Relaxed structures: P42/mbc PdSe(001) on P4/nmm CaHI(001)

1 cell of PdSe(001) on 9 of CaHI(001), with [010] along [100]; the film is strained by +3.3% and +3.3% in the plane and −3.8% along its normal. The learned potential PET-MAD placed the film on the substrate, for up to three pairs of terminations. DFT then relaxed up to 6 Å on each side of the interface, with the rest of the substrate held and the rest of the film rigid, and the same atoms of each slab alone.

The interface (54 Ca, 54 H, 54 I, 84 Pd and 84 Se atoms), relaxed in r2SCAN+rVV10:
330
Lattice="12.0348 0 0 0 12.0348 0 0 0 60.48" pbc="T T F"
I 2.009 -0.001 6.511
I 6.02 -0.001 6.511
I 10.032 -0.001 6.511
I 2.009 4.011 6.511
I 6.02 4.011 6.511
I 10.032 4.011 6.511
I 2.009 8.022 6.511
I 6.02 8.022 6.511
I 10.032 8.022 6.511
Ca 0.002 2.004 8.103
Ca 4.013 2.004 8.103
Ca 8.025 2.004 8.103
Ca 0.002 6.016 8.103
Ca 4.013 6.016 8.103
Ca 8.025 6.016 8.103
Ca 0.002 10.027 8.103
Ca 4.013 10.027 8.103
Ca 8.025 10.027 8.103
H 0.002 0 9.316
H 4.014 0 9.316
H 8.025 0 9.316
H 2.004 2.005 9.316
H 6.016 2.005 9.316
H 10.027 2.005 9.316
H 0.002 4.011 9.316
H 4.014 4.011 9.316
H 8.025 4.011 9.316
H 2.004 6.017 9.316
H 6.016 6.017 9.316
H 10.027 6.017 9.316
H 0.002 8.023 9.316
H 4.014 8.023 9.316
H 8.025 8.023 9.316
H 2.004 10.028 9.316
H 6.016 10.028 9.316
H 10.027 10.028 9.316
Ca 2.006 0 10.528
Ca 6.017 0 10.528
Ca 10.029 0 10.528
Ca 2.006 4.012 10.528
Ca 6.017 4.012 10.528
Ca 10.029 4.012 10.528
Ca 2.006 8.023 10.528
Ca 6.017 8.023 10.528
Ca 10.029 8.023 10.528
I 0 2.006 12.1
I 4.012 2.006 12.1
I 8.023 2.006 12.1
I 0 6.017 12.1
I 4.012 6.017 12.1
I 8.023 6.017 12.1
I 0 10.029 12.1
I 4.012 10.029 12.1
I 8.023 10.029 12.1
I 2.006 0 15.285
I 6.017 0 15.285
I 10.029 0 15.285
I 2.006 4.012 15.285
I 6.017 4.012 15.285
I 10.029 4.012 15.285
I 2.006 8.023 15.285
I 6.017 8.023 15.285
I 10.029 8.023 15.285
Ca 0 2.006 16.857
Ca 4.012 2.006 16.857
Ca 8.023 2.006 16.857
Ca 0 6.017 16.857
Ca 4.012 6.017 16.857
Ca 8.023 6.017 16.857
Ca 0 10.029 16.857
Ca 4.012 10.029 16.857
Ca 8.023 10.029 16.857
H 0 0 18.071
H 4.012 0 18.071
H 8.023 0 18.071
H 2.006 2.006 18.071
H 6.017 2.006 18.071
H 10.029 2.006 18.071
H 0 4.012 18.071
H 4.012 4.012 18.071
H 8.023 4.012 18.071
H 2.006 6.017 18.071
H 6.017 6.017 18.071
H 10.029 6.017 18.071
H 0 8.023 18.071
H 4.012 8.023 18.071
H 8.023 8.023 18.071
H 2.006 10.029 18.071
H 6.017 10.029 18.071
H 10.029 10.029 18.071
Ca 2.006 0 19.286
Ca 6.017 0 19.286
Ca 10.029 0 19.286
Ca 2.006 4.012 19.286
Ca 6.017 4.012 19.286
Ca 10.029 4.012 19.286
Ca 2.006 8.023 19.286
Ca 6.017 8.023 19.286
Ca 10.029 8.023 19.286
I 0 2.006 20.858
I 4.012 2.006 20.858
I 8.023 2.006 20.858
I 0 6.017 20.858
I 4.012 6.017 20.858
I 8.023 6.017 20.858
I 0 10.029 20.858
I 4.012 10.029 20.858
I 8.023 10.029 20.858
I 2.006 0 24.043
I 6.017 0 24.043
I 10.029 0 24.043
I 2.006 4.012 24.043
I 6.017 4.012 24.043
I 10.029 4.012 24.043
I 2.006 8.023 24.043
I 6.017 8.023 24.043
I 10.029 8.023 24.043
Ca 4.008 2.003 25.579
Ca 8.017 2.002 25.615
Ca 12.029 1.989 25.62
Ca 4.013 6.02 25.602
Ca 8.024 6.019 25.595
Ca 12.031 6.014 25.618
Ca 4.01 10.033 25.625
Ca 8.031 10.027 25.617
Ca 12.032 10.025 25.574
H 4.002 0.025 26.834
H 2.018 1.987 26.824
H 5.983 2.002 26.811
H 10.022 1.99 26.795
H 4.005 3.997 26.816
H 8.017 4.017 26.788
H 12.03 3.991 26.783
H 2.014 6.017 26.805
H 6.02 6.022 26.8
H 10.02 6.014 26.794
H 0.002 8.043 26.819
H 4.009 8.025 26.807
H 8.03 8.017 26.797
H 1.974 10.032 26.84
H 6.02 10.034 26.795
H 10.064 10.026 26.823
H 0.001 11.986 26.844
H 8.024 12.031 26.798
Ca 1.981 3.999 27.988
Ca 6.025 4.019 27.99
Ca 10.018 3.998 27.986
Ca 2.002 8.024 28.013
Ca 6.034 8.037 28.002
Ca 10.029 8.009 28.009
Ca 1.999 12.025 28.047
Ca 6.028 12.027 28.01
Ca 10.014 12.031 28.027
I 7.981 2.025 29.52
I 4.024 6.034 29.522
I 12.027 5.968 29.516
I 8.054 10.02 29.535
I 3.98 2.042 29.637
I 12.004 1.976 29.555
I 8.026 6.018 29.572
I 4.037 10.037 29.567
I 0.005 9.949 29.737
Pd 5.108 5.446 32.148
Pd 4.205 2.801 32.282
Pd 11.396 9.021 32.276
Pd 8.002 5.906 32.781
Se 8.847 1.008 32.888
Se 9.975 4.392 32.929
Se 5.742 7.639 32.902
Se 6.671 10.748 32.862
Se 0.729 7.054 32.959
Se 6.587 3.694 33.063
Se 2.878 4.758 33.062
Se 9.178 8.095 33.144
Se 3.945 0.583 33.198
Se 0.519 2.152 33.208
Se 2.968 9.731 33.164
Pd 6.393 1.07 33.321
Pd 0.374 4.608 33.297
Pd 3.22 7.309 33.257
Pd 9.118 10.67 33.297
Se 11.55 11.246 33.291
Pd 10.568 1.525 34.595
Pd 4.979 10.221 34.587
Pd 4.599 4.117 34.712
Pd 11.113 7.63 34.692
Pd 2.327 1.469 34.801
Pd 8.442 4.019 34.789
Pd 7.282 7.696 34.8
Pd 1.186 10.294 34.809
Se 3.149 9.702 36.244
Se 0.399 2.002 36.257
Se 6.477 3.645 36.281
Se 9.22 8.034 36.29
Se 8.937 0.976 36.398
Pd 6.447 1.151 36.419
Pd 0.459 4.502 36.391
Se 2.956 4.718 36.426
Se 0.695 6.984 36.411
Pd 3.175 7.201 36.394
Pd 9.149 10.526 36.425
Se 6.648 10.694 36.381
Se 3.958 1.16 36.626
Se 10.021 4.506 36.611
Se 5.655 7.174 36.593
Se 11.632 10.522 36.651
Pd 0.203 0.342 38.134
Pd 9.522 2.632 38.135
Pd 3.501 3.062 38.132
Pd 6.215 5.286 38.132
Pd 9.423 6.394 38.133
Pd 0.108 8.618 38.134
Pd 6.109 9.041 38.132
Pd 3.4 11.331 38.133
Se 3.959 1.17 39.668
Se 9.978 4.531 39.666
Se 5.655 7.147 39.667
Se 11.675 10.511 39.67
Se 8.962 0.953 39.813
Pd 6.474 1.184 39.811
Pd 0.435 4.495 39.83
Se 2.926 4.695 39.835
Se 0.672 6.983 39.836
Pd 3.163 7.179 39.837
Pd 9.164 10.496 39.813
Se 6.677 10.727 39.809
Se 0.454 1.982 39.978
Se 6.508 3.677 39.98
Se 9.129 8.006 39.98
Se 3.15 9.697 39.978
Pd 2.325 1.429 41.511
Pd 10.594 1.524 41.515
Pd 4.611 4.134 41.512
Pd 8.367 4.245 41.514
Pd 7.269 7.438 41.514
Pd 11.027 7.56 41.512
Pd 5.044 10.162 41.511
Pd 1.279 10.261 41.511
Se 6.507 3.678 43.047
Se 9.131 8.005 43.049
Se 3.151 9.697 43.044
Se 0.457 1.982 43.052
Se 8.961 0.953 43.215
Pd 6.475 1.187 43.214
Pd 0.437 4.497 43.199
Se 2.929 4.697 43.196
Se 0.67 6.983 43.194
Pd 3.162 7.185 43.19
Pd 9.162 10.499 43.212
Se 6.677 10.727 43.214
Se 3.959 1.168 43.358
Se 9.979 4.531 43.361
Se 5.653 7.146 43.358
Se 11.677 10.51 43.358
Pd 0.203 0.342 44.896
Pd 9.522 2.632 44.896
Pd 3.501 3.062 44.894
Pd 6.215 5.286 44.894
Pd 9.423 6.394 44.895
Pd 0.108 8.618 44.896
Pd 6.109 9.041 44.893
Pd 3.4 11.331 44.895
Se 3.959 1.17 46.43
Se 9.978 4.531 46.428
Se 5.655 7.147 46.429
Se 11.675 10.511 46.432
Se 8.962 0.953 46.575
Pd 6.474 1.184 46.573
Pd 0.435 4.495 46.592
Se 2.926 4.695 46.597
Se 0.672 6.983 46.597
Pd 3.163 7.179 46.599
Pd 9.164 10.496 46.575
Se 6.677 10.727 46.571
Se 0.454 1.982 46.74
Se 6.508 3.677 46.741
Se 9.129 8.006 46.742
Se 3.15 9.697 46.74
Pd 2.325 1.429 48.272
Pd 10.594 1.524 48.277
Pd 4.611 4.134 48.274
Pd 8.367 4.245 48.276
Pd 7.269 7.438 48.275
Pd 11.027 7.56 48.274
Pd 5.044 10.162 48.273
Pd 1.279 10.261 48.273
Se 0.805 6.882 49.741
Se 0.444 1.951 49.784
Se 6.516 3.683 49.772
Se 9.126 8.039 49.804
Se 3.161 9.658 49.787
Pd 6.508 1.216 49.936
Pd 0.511 4.446 49.884
Pd 3.253 7.167 49.946
Se 8.986 0.989 50.025
Se 2.995 4.659 49.997
Pd 9.165 10.529 49.981
Se 6.673 10.759 49.994
Se 4.002 1.192 50.06
Se 10.04 4.513 50.088
Se 11.639 10.476 50.136
Se 5.719 7.206 50.195
Pd 11.978 8.304 51.419
Pd 6.439 5.287 51.623
Pd 9.695 6.453 51.609
Pd 3.961 11.228 51.561
Pd 11.964 0.444 51.656
Pd 3.594 3.021 51.696
Pd 9.711 2.655 51.756
Pd 6.329 9.095 51.81
Pd 0.836 4.495 52.856
Pd 1.885 9.573 52.861
Pd 6.974 1.189 53.053
Se 7.501 3.674 53.136
Se 10.446 4.651 53.148
Pd 3.624 7.195 53.056
Pd 9.61 10.569 53.077
Se 4.449 1.148 53.247
Se 1.071 6.997 53.156
Pd 2.155 0.344 53.258
Se 6.09 7.06 53.294
Se 0.544 2.142 53.368
Se 9.309 8.084 53.41
Se 4.201 9.591 53.383
Se 9.367 0.971 53.541
Se 3.273 4.754 53.495
Se 7.223 10.772 53.457
Se 0.098 11.005 53.743
Pd 5.258 3.38 53.81
Pd 11.514 8.678 54.03

The strained slab of P42/mbc PdSe(001) alone (84 Pd and 84 Se atoms), relaxed in r2SCAN+rVV10:
168
Lattice="12.0348 0 0 0 12.0348 0 0 0 35.84" pbc="T T F"
Pd 4.728 3.8 7.2
Se 7.112 3.944 7.172
Se 8.887 1.434 7.512
Se 3.921 1.563 7.586
Se 10.102 4.694 7.644
Se 0.564 7.371 7.622
Se 8.676 8.806 7.584
Se 6.583 11.267 7.649
Se 5.368 7.901 7.796
Pd 6.356 1.642 7.871
Se 0.55 2.434 7.935
Se 2.981 10.15 7.861
Se 11.552 11.472 7.933
Se 2.821 5.185 8.056
Pd 2.97 7.659 8.12
Pd 0.388 4.845 8.212
Pd 11.025 9.174 8.243
Pd 9.071 11.138 8.176
Pd 8.846 6.568 8.334
Pd 6.286 5.79 8.468
Pd 10.613 1.673 9.32
Pd 5.012 10.367 9.337
Pd 8.405 4.062 9.367
Pd 2.362 1.705 9.485
Pd 1.21 10.547 9.537
Pd 11.044 6.929 9.605
Pd 7.095 8.131 9.577
Pd 4.295 4.252 9.698
Se 6.41 3.65 10.926
Se 3.148 9.764 10.945
Se 0.422 2.006 11.012
Se 9.195 7.998 11.005
Se 8.953 0.997 11.1
Pd 6.45 1.161 11.094
Pd 9.199 10.526 11.13
Se 6.686 10.673 11.133
Pd 0.386 4.518 11.227
Pd 3.139 7.284 11.19
Se 3.955 1.148 11.318
Se 9.9 4.481 11.34
Se 0.706 6.998 11.256
Se 2.817 4.829 11.424
Se 5.615 7.178 11.366
Se 11.651 10.518 11.384
Pd 0.19 0.324 12.888
Pd 9.508 2.613 12.888
Pd 3.488 3.043 12.885
Pd 6.201 5.268 12.885
Pd 9.41 6.375 12.886
Pd 0.094 8.599 12.887
Pd 6.096 9.022 12.885
Pd 3.387 11.313 12.887
Se 3.946 1.151 14.421
Se 9.964 4.513 14.419
Se 5.642 7.129 14.421
Se 11.662 10.492 14.424
Se 8.949 0.935 14.566
Pd 6.461 1.165 14.565
Pd 0.422 4.476 14.583
Se 2.913 4.676 14.588
Se 0.658 6.965 14.589
Pd 3.15 7.16 14.591
Pd 9.15 10.477 14.567
Se 6.663 10.709 14.562
Se 0.441 1.964 14.732
Se 6.495 3.658 14.733
Se 9.116 7.987 14.734
Se 3.137 9.678 14.731
Pd 2.312 1.411 16.264
Pd 10.58 1.505 16.268
Pd 4.598 4.115 16.265
Pd 8.354 4.226 16.267
Pd 7.255 7.419 16.267
Pd 11.014 7.542 16.266
Pd 5.03 10.143 16.265
Pd 1.266 10.242 16.265
Se 0.443 1.963 17.805
Se 6.494 3.659 17.8
Se 9.117 7.987 17.802
Se 3.138 9.679 17.798
Se 2.915 4.678 17.949
Se 0.656 6.964 17.948
Pd 3.148 7.167 17.943
Se 8.948 0.934 17.968
Pd 6.462 1.168 17.968
Pd 0.424 4.479 17.953
Pd 9.149 10.48 17.965
Se 6.663 10.708 17.967
Se 3.945 1.15 18.111
Se 9.966 4.512 18.114
Se 5.64 7.127 18.112
Se 11.663 10.491 18.111
Pd 0.19 0.324 19.65
Pd 9.508 2.613 19.65
Pd 3.488 3.043 19.647
Pd 6.201 5.268 19.647
Pd 9.41 6.375 19.648
Pd 0.094 8.599 19.649
Pd 6.096 9.022 19.647
Pd 3.387 11.313 19.649
Se 3.946 1.151 21.183
Se 9.964 4.513 21.181
Se 5.642 7.129 21.182
Se 11.662 10.492 21.185
Se 8.949 0.935 21.328
Pd 6.461 1.165 21.327
Pd 0.422 4.476 21.345
Pd 9.15 10.477 21.329
Se 6.663 10.709 21.324
Se 2.913 4.676 21.35
Se 0.658 6.965 21.351
Pd 3.15 7.16 21.353
Se 0.441 1.964 21.493
Se 6.495 3.658 21.495
Se 9.116 7.987 21.495
Se 3.137 9.678 21.493
Pd 2.312 1.411 23.026
Pd 10.58 1.505 23.03
Pd 4.598 4.115 23.027
Pd 8.354 4.226 23.029
Pd 7.255 7.419 23.029
Pd 11.014 7.542 23.027
Pd 5.03 10.143 23.026
Pd 1.266 10.242 23.026
Se 0.43 1.933 24.538
Se 6.503 3.665 24.525
Se 0.792 6.863 24.494
Se 3.148 9.64 24.54
Pd 0.498 4.428 24.638
Se 9.113 8.02 24.558
Pd 6.495 1.197 24.689
Pd 3.24 7.149 24.7
Pd 9.152 10.51 24.734
Se 6.66 10.741 24.748
Se 8.972 0.97 24.778
Se 3.989 1.173 24.814
Se 10.027 4.494 24.841
Se 2.981 4.641 24.75
Se 5.705 7.187 24.948
Se 11.626 10.458 24.89
Pd 11.965 8.285 26.172
Pd 3.948 11.21 26.314
Pd 11.95 0.425 26.41
Pd 3.581 3.003 26.45
Pd 6.425 5.269 26.376
Pd 9.681 6.435 26.362
Pd 9.698 2.637 26.509
Pd 6.316 9.077 26.564
Pd 0.823 4.476 27.609
Pd 1.872 9.554 27.615
Pd 6.96 1.17 27.807
Pd 3.61 7.177 27.809
Pd 9.597 10.551 27.83
Se 7.488 3.655 27.889
Se 10.433 4.632 27.902
Se 1.058 6.978 27.909
Pd 2.142 0.326 28.011
Se 4.436 1.129 28
Se 6.077 7.041 28.047
Se 0.53 2.124 28.121
Se 4.188 9.572 28.137
Se 3.26 4.736 28.249
Se 9.296 8.065 28.164
Se 7.21 10.753 28.21
Se 9.353 0.953 28.295
Se 0.085 10.986 28.496
Pd 5.244 3.361 28.564
Pd 11.501 8.659 28.783
